Relaxed crystal structures

Na2ScSbTe4 (P2/m), relaxed in r2SCAN+rVV10:
{"group": "P2/m", "cell": {"a": 7.504, "b": 4.296, "c": 7.802, "beta": 108.3}, "sites": [["Sb", "1a", 0, 0, 0], ["Sc", "1e", 0.5, 0.5, 0], ["Na", "1f", 0, 0.5, 0.5], ["Na", "1g", 0.5, 0, 0.5], ["Te", "2m", 0.7332, 0, 0.2236], ["Te", "2n", 0.2532, 0.5, 0.2294]]}

NaCaSbTe3 (Imm2), relaxed in r2SCAN+rVV10:
{"group": "Imm2", "cell": {"a": 4.419, "b": 6.25, "c": 13.565}, "sites": [["Sb", "2a", 0, 0, 0], ["Na", "2a", 0, 0, 0.3386], ["Ca", "2a", 0, 0, 0.6687], ["Te", "2b", 0, 0.5, 0.0049], ["Te", "2b", 0, 0.5, 0.3393], ["Te", "2b", 0, 0.5, 0.6556]]}

Rb2ZrSb2Te6 (C2/m), relaxed in r2SCAN+rVV10:
{"group": "C2/m", "cell": {"a": 7.528, "b": 13.007, "c": 8.967, "beta": 107.02}, "sites": [["Zr", "2a", 0, 0, 0], ["Sb", "4g", 0, 0.3302, 0], ["Rb", "4h", 0, 0.17, 0.5], ["Te", "4i", 0.7455, 0, 0.1927], ["Te", "8j", 0.2305, 0.1587, 0.1955]]}

K2BiSbTe4 (R-3m), relaxed in r2SCAN+rVV10:
{"group": "R-3m", "cell": {"a": 4.487, "c": 49.152}, "sites": [["Sb", "3a", 0, 0, 0], ["Bi", "3b", 0, 0, 0.5], ["K", "6c", 0, 0, 0.2507], ["Te", "6c", 0, 0, 0.1304], ["Te", "6c", 0, 0, 0.368]]}

K2BiSbTe4 (R-3m), relaxed in r2SCAN:
{"group": "R-3m", "cell": {"a": 4.522, "c": 49.54}, "sites": [["Sb", "3a", 0, 0, 0], ["Bi", "3b", 0, 0, 0.5], ["K", "6c", 0, 0, 0.2506], ["Te", "6c", 0, 0, 0.1308], ["Te", "6c", 0, 0, 0.3676]]}
